Relaxed crystal structures

P4O4S6 (P-421c), relaxed in r2SCAN+D4:
{"group": "P-42_1c", "cell": {"a": 7.982, "c": 8.947}, "sites": [["P", "8e", 0.0707, 0.1996, 0.1328], ["O", "8e", 0.1192, 0.3419, 0.2275], ["S", "4c", 0, 0, 0.2708], ["S", "8e", 0.1272, 0.7232, 0.9962]]}

N2S3Cl2 (P21), relaxed in r2SCAN+D4:
{"group": "P2_1", "cell": {"a": 6.337, "b": 6.641, "c": 8.167, "beta": 119.43}, "sites": [["S", "2a", 0.9027, -0.0759, 0.1955], ["S", "2a", 0.2146, 0.0524, 0.1895], ["S", "2a", 0.2864, 0, 0.5506], ["N", "2a", 1.0197, -0.0956, 0.4143], ["N", "2a", 0.3746, 0.071, 0.4116], ["Cl", "2a", 0.6511, 0.192, 0.1188], ["Cl", "2a", 0.8685, 1.0333, 0.8218]]}

C2O2S3 (P21), relaxed in r2SCAN+D4:
{"group": "P2_1", "cell": {"a": 4.164, "b": 10.657, "c": 7.398, "beta": 128.94}, "sites": [["S", "2a", -0.0016, 0.054, 0.0513], ["S", "2a", 0.9835, 0.9189, 0.2452], ["S", "2a", 0.1718, 0.1746, 0.4758], ["C", "2a", 0.108, 0.1907, 0.2162], ["C", "2a", 0.0678, 0.0121, 0.4694], ["O", "2a", 0.1427, 0.2894, 0.1506], ["O", "2a", 1.0545, -0.0349, 0.6125]]}

COS (R3m), relaxed in r2SCAN+D4:
{"group": "R3m", "cell": {"a": 6.108, "c": 5.858}, "sites": [["C", "3a", 0, 0, 0], ["O", "3a", 0, 0, 0.8021], ["S", "3a", 0, 0, 0.2658]]}

Se2S3Cl2 (C2), relaxed in r2SCAN+D4:
{"group": "C2", "cell": {"a": 6.871, "b": 5.039, "c": 11.956, "beta": 111.86}, "sites": [["S", "2a", 0, 0.207, 0], ["Se", "4c", 0.1886, 0.9279, 0.1472], ["S", "4c", 0.0419, 0.927, 0.2777], ["Cl", "4c", 0.1675, 0.2348, 0.398]]}

Te2S3Br2 (C2), relaxed in r2SCAN+D4:
{"group": "C2", "cell": {"a": 6.95, "b": 5.008, "c": 12.972, "beta": 110.67}, "sites": [["S", "2a", 0, 0.221, 0], ["Te", "4c", 0.2032, 0.9106, 0.1448], ["S", "4c", 0.0329, 0.9226, 0.2738], ["Br", "4c", 0.1748, 0.2382, 0.4038]]}

B4H4S6 (P1), relaxed in r2SCAN+D4:
{"group": "P1", "cell": {"a": 4.157, "b": 7.007, "c": 11.219, "alpha": 118.75, "beta": 78.19, "gamma": 119.89}, "sites": [["B", "1a", 0, 0.0245, 0.1559], ["B", "1a", 0.2196, 0.2042, -0.0515], ["B", "1a", 0.2325, -0.2484, -0.1126], ["B", "1a", -0.2342, 0.2786, 0.4424], ["S", "1a", 0.0884, 0.2717, 0.121], ["S", "1a", 0.0595, -0.2485, 0.0465], ["S", "1a", 0.3153, -0.0404, -0.1786], ["S", "1a", -0.173, 0.0134, 0.3156], ["S", "1a", -0.1263, 0.5487, 0.4273], ["S", "1a", -0.4172, 0.2594, 0.5989], ["H", "1a", 0.2536, 0.3474, -0.087], ["H", "1a", 0.303, -0.4119, -0.1862], ["H", "1a", -0.238, 0.6596, 0.5516], ["H", "1a", -0.4471, 0.0386, 0.5642]]}

B4H4S6 (P1), relaxed in r2SCAN:
{"group": "P1", "cell": {"a": 4.325, "b": 7.189, "c": 11.432, "alpha": 119.08, "beta": 77.56, "gamma": 119.94}, "sites": [["B", "1a", 0, 0.0245, 0.1559], ["B", "1a", 0.2165, 0.2006, -0.0483], ["B", "1a", 0.225, -0.2432, -0.1099], ["B", "1a", -0.2317, 0.2729, 0.4391], ["S", "1a", 0.0807, 0.2638, 0.1208], ["S", "1a", 0.0616, -0.2413, 0.0478], ["S", "1a", 0.3071, -0.0396, -0.1745], ["S", "1a", -0.1677, 0.0149, 0.3137], ["S", "1a", -0.1237, 0.5378, 0.4251], ["S", "1a", -0.4166, 0.2536, 0.5927], ["H", "1a", 0.255, 0.3432, -0.0818], ["H", "1a", 0.2883, -0.4055, -0.1836], ["H", "1a", -0.2345, 0.6457, 0.5475], ["H", "1a", -0.45, 0.0368, 0.5584]]}

B4H4S6 (P1), relaxed in r2SCAN+D4:
{"group": "P1", "cell": {"a": 4.024, "b": 6.947, "c": 11.61, "alpha": 113.18, "beta": 76.61, "gamma": 118.38}, "sites": [["B", "1a", 0, 0.0245, 0.147], ["B", "1a", 0.2645, 0.2323, -0.0536], ["B", "1a", 0.2546, -0.2181, -0.104], ["B", "1a", -0.2894, 0.2506, 0.405], ["S", "1a", 0.1005, 0.2735, 0.1073], ["S", "1a", 0.0728, -0.2328, 0.0493], ["S", "1a", 0.3666, 0.0017, -0.1698], ["S", "1a", -0.2036, 0.002, 0.3005], ["S", "1a", -0.1656, 0.5132, 0.3776], ["S", "1a", -0.3567, 0.7034, 0.5436], ["H", "1a", 0.3174, 0.3833, -0.0891], ["H", "1a", 0.3093, -0.3801, -0.1744], ["H", "1a", -0.0344, 0.8111, 0.604], ["H", "1a", -0.4375, 0.2287, 0.5031]]}

B2S3Cl2 (P21), relaxed in r2SCAN+D4:
{"group": "P2_1", "cell": {"a": 3.99, "b": 11.294, "c": 9.57, "beta": 125.51}, "sites": [["S", "2a", -0.0897, 0.046, 0.1331], ["S", "2a", 1.0251, 0.9584, 0.3468], ["S", "2a", 0.0657, 0.2316, 0.4057], ["B", "2a", -0.0457, 0.1968, 0.1988], ["B", "2a", 0.099, 0.0821, 0.4792], ["Cl", "2a", -0.1131, 0.3073, 0.0566], ["Cl", "2a", 1.2027, 0.0549, 0.6808]]}

B2S3Cl2 (P1), relaxed in r2SCAN+D4:
{"group": "P1", "cell": {"a": 4.022, "b": 6.467, "c": 14.661, "alpha": 112.78, "beta": 107.46, "gamma": 79.53}, "sites": [["B", "1a", 0, 0, 0], ["B", "1a", -0.1961, 0.1037, -0.1735], ["B", "1a", 0.1839, -0.0686, 0.205], ["B", "1a", 0.0763, 0.4631, 0.4952], ["S", "1a", -0.22, 0.272, 0.0451], ["S", "1a", 0.0255, -0.1247, -0.1317], ["S", "1a", -0.3732, 0.3495, -0.0872], ["S", "1a", 0.2127, -0.1793, 0.0737], ["S", "1a", -0.0183, 0.2036, 0.2638], ["S", "1a", -0.0245, 0.1893, 0.4028], ["Cl", "1a", -0.2482, 0.0944, -0.2976], ["Cl", "1a", 0.375, -0.2565, 0.269], ["Cl", "1a", 0.1714, 0.6846, 0.4707], ["Cl", "1a", 0.0654, 0.4903, 0.6177]]}

B2S3Cl2 (P1), relaxed in r2SCAN+D4:
{"group": "P1", "cell": {"a": 4.11, "b": 8.8, "c": 11.356, "alpha": 77.53, "beta": 107.74, "gamma": 120.75}, "sites": [["B", "1a", -0.024, -0.023, 0.141], ["B", "1a", -0.1007, 0.119, -0.1196], ["B", "1a", -0.1217, -0.226, -0.0545], ["B", "1a", 0.0429, 0.1435, 0.3663], ["S", "1a", -0.0186, 0.1645, 0.0379], ["S", "1a", -0.0682, -0.2264, 0.1082], ["S", "1a", -0.1572, -0.0678, -0.1808], ["S", "1a", 0.0216, -0.0381, 0.3071], ["S", "1a", 0.112, 0.3555, 0.2817], ["S", "1a", 0.0535, 0.482, 0.3991], ["Cl", "1a", -0.1257, 0.285, -0.233], ["Cl", "1a", -0.1446, -0.4116, -0.0975], ["Cl", "1a", 0.0195, 0.1012, 0.5211], ["Cl", "1a", 0.562, 0.5827, 0.5331]]}

B4H4S6 (P1), relaxed in r2SCAN+D4:
{"group": "P1", "cell": {"a": 4.016, "b": 6.952, "c": 10.369, "alpha": 92.02, "beta": 98.78, "gamma": 119.12}, "sites": [["B", "1a", 0.115, -0.046, 0.159], ["B", "1a", 0.2216, 0.2393, -0.0521], ["B", "1a", 0.1873, -0.1851, -0.1028], ["B", "1a", 0.0185, 0.0752, 0.4295], ["S", "1a", 0.1878, 0.2193, 0.1176], ["S", "1a", 0.1159, -0.2639, 0.0569], ["S", "1a", 0.2372, 0.056, -0.1744], ["S", "1a", 0.0212, -0.1318, 0.3191], ["S", "1a", 0.1419, 0.3538, 0.4052], ["S", "1a", 0.09, 0.4752, 0.583], ["H", "1a", 0.2434, 0.4036, -0.0892], ["H", "1a", 0.1963, -0.319, -0.1748], ["H", "1a", 0.4697, 0.5726, 0.6392], ["H", "1a", -0.0667, 0.011, 0.5305]]}

B4H4S6 (P-1), relaxed in r2SCAN+D4:
{"group": "P-1", "cell": {"a": 4.024, "b": 6.992, "c": 19.898, "alpha": 99.79, "beta": 88.07, "gamma": 118.96}, "sites": [["B", "2i", 0.6029, -0.2803, 0.2289], ["B", "2i", 0.8032, -0.0119, 0.1199], ["B", "2i", 0.7996, -0.4371, 0.0939], ["B", "2i", 0.3764, -0.1378, 0.3672], ["S", "2i", 0.6938, -0.0197, 0.2077], ["S", "2i", 0.6497, -0.5045, 0.1763], ["S", "2i", 0.8788, -0.2022, 0.0573], ["S", "2i", 0.4374, -0.3516, 0.3119], ["S", "2i", 0.5225, 0.1388, 0.3548], ["S", "2i", 0.393, 0.2764, 0.4465], ["H", "2i", 0.8391, 0.148, 0.1006], ["H", "2i", 0.8519, -0.5718, 0.0573], ["H", "2i", 0.6859, 0.3022, 0.485], ["H", "2i", 0.2354, -0.1934, 0.4189]]}

B4H4S6 (P-1), relaxed in r2SCAN+D4:
{"group": "P-1", "cell": {"a": 4.144, "b": 6.981, "c": 19.884, "alpha": 102.29, "beta": 84.54, "gamma": 119.92}, "sites": [["B", "2i", 0.5234, -0.2967, 0.2282], ["B", "2i", 0.7574, -0.0175, 0.1224], ["B", "2i", 0.7708, -0.4417, 0.0919], ["B", "2i", 0.2732, -0.1766, 0.3732], ["S", "2i", 0.6134, -0.0327, 0.21], ["S", "2i", 0.5886, -0.5182, 0.1729], ["S", "2i", 0.8629, -0.2009, 0.0581], ["S", "2i", 0.3394, -0.3837, 0.3097], ["S", "2i", 0.3938, 0.1033, 0.3654], ["S", "2i", 0.0737, -0.2702, 0.4529], ["H", "2i", 0.7946, 0.1435, 0.1045], ["H", "2i", 0.8387, -0.5736, 0.0544], ["H", "2i", 0.2668, 0.1539, 0.4279], ["H", "2i", -0.0006, -0.4852, 0.4328]]}

B4H4S6 (P-1), relaxed in r2SCAN+D4:
{"group": "P-1", "cell": {"a": 6.104, "b": 6.165, "c": 5.959, "alpha": 94.35, "beta": 76.85, "gamma": 92.37}, "sites": [["B", "2i", 0.8476, 0.1146, 0.1409], ["B", "2i", 0.3453, 0.1187, 0.1462], ["S", "2i", 0.0769, 0.9332, 0.2015], ["S", "2i", 0.5757, 0.9385, 0.2052], ["S", "2i", 0.303, 0.3943, 0.2851], ["H", "2i", 0.8395, 0.2959, 0.2262], ["H", "2i", 0.5226, 0.4509, 0.2527]]}
